Relaxed structures: InTaOBr4

One point defect at a time was put into InTaOBr4: Br vacancy (site 1 of 2); H interstitial. The perfect cell has 28 atoms. Its lattice was held, and the atoms relaxed.

InTaOBr4 (P1), relaxed in r2SCAN+rVV10:
28
Lattice="-4.4885 -1.9265 -7.1834 -6.5672 5.7795 0.2265 2.0787 7.706 -7.4099" pbc="T T T"
Br -4.721 7.673 -13.104
Br -7.823 9.6 -11.95
Ta -3.45 3.878 -10.889
O -3.449 5.763 -10.888
Ta -3.45 7.731 -10.889
O -3.449 9.616 -10.888
Br -5.643 3.821 -9.6
Br -5.643 7.674 -9.6
Br -5.643 11.527 -9.6
Br -2.178 3.821 -8.673
Br -2.178 7.674 -8.673
Br -8.745 5.747 -8.447
In -4.488 1.925 -7.183
In -4.488 5.778 -7.183
In -4.488 9.631 -7.183
Br -0.232 5.746 -5.92
Br -6.799 3.82 -5.694
Br -6.799 7.673 -5.694
Br -3.334 -0.033 -4.767
Br -3.334 3.82 -4.767
Br -3.334 7.673 -4.767
Ta -5.528 3.878 -3.479
O -5.528 5.763 -3.478
Ta -5.528 7.731 -3.479
O -5.528 9.616 -3.478
Br -1.154 1.894 -2.416
Br -4.256 3.821 -1.263
In -6.566 5.778 0.227

InTaOBr4 (started in P1), relaxed in rVV10 (doubtful: it relaxed to a cell whose proportions differ from the given one's by over 8%):
{"group": "C2", "cell": {"a": 13.143, "b": 3.898, "c": 7.801, "beta": 107.93}, "sites": [["Br", "4c", 0.1431, 0.4943, 0.3357], ["Br", "4c", 0.1481, 0.4945, 0.8093], ["In", "2a", 0, 0.9958, 0], ["O", "2b", 0, 0.9955, 0.5], ["Ta", "2b", 0, 0.4993, 0.5]]}

InTaOBr4 (started in P1), relaxed in r2SCAN+rVV10+SOC:
{"group": "C2", "cell": {"a": 13.137, "b": 3.855, "c": 7.691, "beta": 107.65}, "sites": [["Br", "4c", 0.1408, 0.491, 0.3347], ["Br", "4c", 0.1456, 0.4912, 0.8079], ["In", "2a", 0, 0.9997, 0], ["O", "2b", 0, 0.9954, 0.5], ["Ta", "2b", 0, 0.5087, 0.5]]}

A neutral Br vacancy (site 1 of 2) in InTaOBr4 (P1), 28-atom cell, relaxed in r2SCAN+rVV10:
27
Lattice="-4.4885 -1.9265 -7.1834 -6.5672 5.7795 0.2265 2.0787 7.706 -7.4099" pbc="T T T"
Br -4.713 7.672 -13.096
Br -7.786 9.646 -11.96
O -3.409 9.528 -10.953
Ta -3.424 3.891 -10.903
O -3.4 5.844 -10.95
O -9.981 7.715 -10.674
Ta -3.831 7.71 -10.735
Br -5.61 3.838 -9.593
Br -5.609 11.532 -9.61
Br -5.876 7.7 -9.49
Br -2.188 3.874 -8.663
Br -2.288 7.676 -8.731
Br -8.743 5.73 -8.445
In -4.47 1.943 -7.288
In -4.448 5.715 -7.02
In -4.458 9.679 -7.039
Br -0.192 5.789 -5.943
Br -6.763 3.812 -5.722
Br -6.783 7.684 -5.693
Br -3.289 3.798 -4.789
Br -3.309 7.69 -4.778
Ta -5.487 3.846 -3.501
O -5.482 5.735 -3.506
Ta -5.511 7.724 -3.488
Br -1.139 1.866 -2.413
Br -4.247 3.777 -1.271
In -6.501 5.72 0.107

A neutral Br vacancy (site 1 of 2) in InTaOBr4 (P1), 28-atom cell, relaxed in rVV10 (doubtful: it relaxed to a cell whose proportions differ from the given one's by over 8%):
27
Lattice="-4.4569 -1.949 -7.2535 -6.5667 5.847 0.2573 2.1098 7.796 -7.5107" pbc="T T T"
Br -4.636 7.779 -13.26
Br -7.709 9.786 -12.07
O -3.37 5.908 -11.056
O -3.362 9.649 -11.068
Ta -3.383 3.894 -11.024
O -9.937 7.803 -10.768
Ta -3.771 7.776 -10.849
Br -5.599 3.891 -9.693
Br -5.597 11.679 -9.717
Br -5.849 7.78 -9.59
Br -2.116 3.926 -8.756
Br -2.205 7.782 -8.817
Br -8.684 5.811 -8.497
In -4.435 1.956 -7.333
In -4.403 5.778 -7.118
In -4.433 9.794 -7.136
Br -0.203 5.872 -6.027
Br -6.774 3.872 -5.772
Br -6.795 7.775 -5.747
Br -3.242 3.834 -4.827
Br -3.264 7.791 -4.819
Ta -5.474 3.858 -3.52
O -5.462 5.803 -3.527
Ta -5.5 7.77 -3.512
Br -1.161 1.889 -2.452
Br -4.212 3.832 -1.258
In -6.499 5.8 0.181

A neutral Br vacancy (site 1 of 2) in InTaOBr4 (P1), 28-atom cell, relaxed in r2SCAN+rVV10+SOC:
27
Lattice="-4.4863 -1.9274 -7.1782 -6.5644 5.7821 0.2266 2.0781 7.7095 -7.4048" pbc="T T T"
Br -4.711 7.672 -13.088
Br -7.781 9.65 -11.949
Ta -3.423 3.899 -10.896
O -3.401 5.846 -10.941
O -3.415 9.535 -10.943
O -9.977 7.718 -10.667
Ta -3.828 7.717 -10.728
Br -5.609 3.838 -9.587
Br -5.607 11.539 -9.6
Br -5.872 7.706 -9.479
Br -2.188 3.873 -8.655
Br -2.281 7.677 -8.728
Br -8.738 5.732 -8.438
In -4.47 1.944 -7.284
In -4.445 5.716 -7.015
In -4.449 9.685 -7.033
Br -0.19 5.789 -5.942
Br -6.763 3.813 -5.718
Br -6.779 7.686 -5.691
Br -3.289 3.794 -4.786
Br -3.306 7.69 -4.774
Ta -5.487 3.854 -3.498
O -5.481 5.738 -3.504
Ta -5.508 7.734 -3.486
Br -1.139 1.865 -2.412
Br -4.243 3.778 -1.27
In -6.495 5.725 0.106

A neutral H interstitial in InTaOBr4 (P1), 28-atom cell, relaxed in r2SCAN+rVV10:
29
Lattice="-4.4885 -1.9265 -7.1834 -6.5672 5.7795 0.2265 2.0787 7.706 -7.4099" pbc="T T T"
Br -4.759 7.631 -13.099
Br -7.873 9.502 -12
Ta -3.536 3.717 -10.908
O -3.109 5.761 -10.851
Ta -3.539 7.807 -10.904
O -3.531 9.632 -10.885
H -2.14 5.763 -10.722
Br -5.677 3.913 -9.631
Br -5.683 7.556 -9.641
Br -5.726 11.531 -9.604
Br -2.242 3.745 -8.668
Br -2.261 7.761 -8.653
Br -8.812 5.753 -8.464
In -4.541 1.921 -7.191
In -4.446 5.76 -7.17
In -4.588 9.6 -7.201
In -11.019 3.842 -6.931
Br -0.287 5.852 -5.91
Br -6.857 3.835 -5.704
Br -6.863 7.698 -5.7
Br -3.384 0.113 -4.795
Br -3.411 3.856 -4.757
Br -3.421 7.678 -4.783
O 0.976 3.82 -3.724
Ta -5.608 3.878 -3.491
O -5.622 5.762 -3.478
Ta -5.61 7.648 -3.486
Br -1.21 1.93 -2.404
Br -4.348 3.834 -1.268

A neutral H interstitial in InTaOBr4 (P1), 28-atom cell, relaxed in rVV10 (doubtful: it relaxed to a cell whose proportions differ from the given one's by over 8%):
29
Lattice="-4.4569 -1.949 -7.2535 -6.5667 5.847 0.2573 2.1098 7.796 -7.5107" pbc="T T T"
Br -4.733 7.691 -13.25
Br -7.8 9.633 -12.123
Ta -3.481 3.762 -11.048
Ta -3.485 7.898 -11.041
O -3.491 9.745 -11.02
O -3.066 5.829 -10.876
H -2.147 5.83 -10.518
Br -5.661 3.95 -9.746
Br -5.666 7.661 -9.749
Br -5.703 11.677 -9.715
Br -2.162 3.749 -8.76
Br -2.178 7.893 -8.746
Br -8.736 5.815 -8.543
In -4.536 1.942 -7.289
In -4.415 5.824 -7.266
In -4.576 9.713 -7.294
In -10.961 3.888 -6.986
Br -0.286 5.951 -5.997
Br -6.861 3.875 -5.772
Br -6.864 7.787 -5.77
Br -3.346 0.093 -4.85
Br -3.359 3.888 -4.816
Br -3.371 7.779 -4.839
O 0.981 3.864 -3.789
Ta -5.582 3.923 -3.527
O -5.6 5.829 -3.524
Ta -5.589 7.737 -3.522
Br -1.223 1.94 -2.454
Br -4.297 3.884 -1.277

A neutral H interstitial in InTaOBr4 (P1), 28-atom cell, relaxed in r2SCAN+rVV10+SOC:
29
Lattice="-4.4863 -1.9274 -7.1782 -6.5644 5.7821 0.2266 2.0781 7.7095 -7.4048" pbc="T T T"
Br -4.758 7.636 -13.09
Br -7.868 9.507 -11.992
Ta -3.533 3.717 -10.901
Ta -3.537 7.812 -10.895
O -3.529 9.638 -10.876
O -3.111 5.764 -10.844
H -2.143 5.765 -10.717
Br -5.675 3.914 -9.624
Br -5.681 7.559 -9.632
Br -5.723 11.538 -9.595
Br -2.24 3.746 -8.661
Br -2.259 7.764 -8.645
Br -8.806 5.756 -8.457
In -4.539 1.922 -7.186
In -4.442 5.761 -7.167
In -4.585 9.604 -7.195
In -11.015 3.845 -6.924
Br -0.287 5.854 -5.908
Br -6.855 3.837 -5.7
Br -6.86 7.7 -5.697
Br -3.382 0.112 -4.791
Br -3.408 3.857 -4.754
Br -3.418 7.681 -4.78
O 0.975 3.82 -3.722
Ta -5.605 3.88 -3.487
O -5.619 5.765 -3.476
Ta -5.607 7.651 -3.483
Br -1.21 1.931 -2.403
Br -4.344 3.837 -1.266
